Relaxed structures from a DFT study of these cases:
- a (001) superlattice of rutile TiO2 and SnO2; 3 and 3 cation planes in turn, stress-free
- rutile SnO2; stress-free

They can include metastable forms, forms that only their symmetry keeps from distorting, and reference structures, such as a clean host or a free molecule. Many lattices were held, and may come from another functional. Learned potentials proposed many of the starting structures, and made any amorphous part.

A crystal, started in the rutile structure (SnTiO4), relaxed in PBEsol with the lattice free:
{"group": "Amm2", "cell": {"a": 9.275, "b": 6.601, "c": 6.638}, "sites": [["O", "2b", 0.5, 0, 0.3019], ["O", "2b", 0.5, 0, 0.6898], ["O", "4c", 0.1536, 0, 0.2977], ["O", "4c", 0.1542, 0, 0.696], ["O", "4d", 0, 0.1934, 0.9988], ["O", "8f", 0.3214, 0.1902, 0.9968], ["Sn", "2b", 0.5, 0, 0.9954], ["Sn", "4c", 0.3259, 0, 0.496], ["Ti", "2a", 0, 0, 0.5177], ["Ti", "4c", 0.1564, 0, 0.0126]]}

A crystal, started in the rutile structure (SnTiO4), relaxed in r2SCAN+rVV10 with the lattice free:
{"group": "Amm2", "cell": {"a": 9.269, "b": 6.587, "c": 6.609}, "sites": [["O", "2b", 0.5, 0, 0.3025], ["O", "2b", 0.5, 0, 0.6909], ["O", "4c", 0.1547, 0, 0.298], ["O", "4c", 0.1549, 0, 0.6966], ["O", "4d", 0, 0.194, 0.9988], ["O", "8f", 0.3225, 0.1909, 0.9973], ["Sn", "2b", 0.5, 0, 0.9964], ["Sn", "4c", 0.3263, 0, 0.4968], ["Ti", "2a", 0, 0, 0.5147], ["Ti", "4c", 0.1572, 0, 0.0101]]}

A crystal, started in the rutile structure (SnTiO4), relaxed in LDA with the lattice free:
{"group": "Amm2", "cell": {"a": 9.212, "b": 6.546, "c": 6.565}, "sites": [["O", "2b", 0.5, 0, 0.3031], ["O", "2b", 0.5, 0, 0.6909], ["O", "4c", 0.1531, 0, 0.2982], ["O", "4c", 0.1539, 0, 0.6981], ["O", "4d", 0, 0.1941, 0.9989], ["O", "8f", 0.3214, 0.1903, 0.9977], ["Sn", "2b", 0.5, 0, 0.9967], ["Sn", "4c", 0.3254, 0, 0.4971], ["Ti", "2a", 0, 0, 0.5122], ["Ti", "4c", 0.1564, 0, 0.008]]}
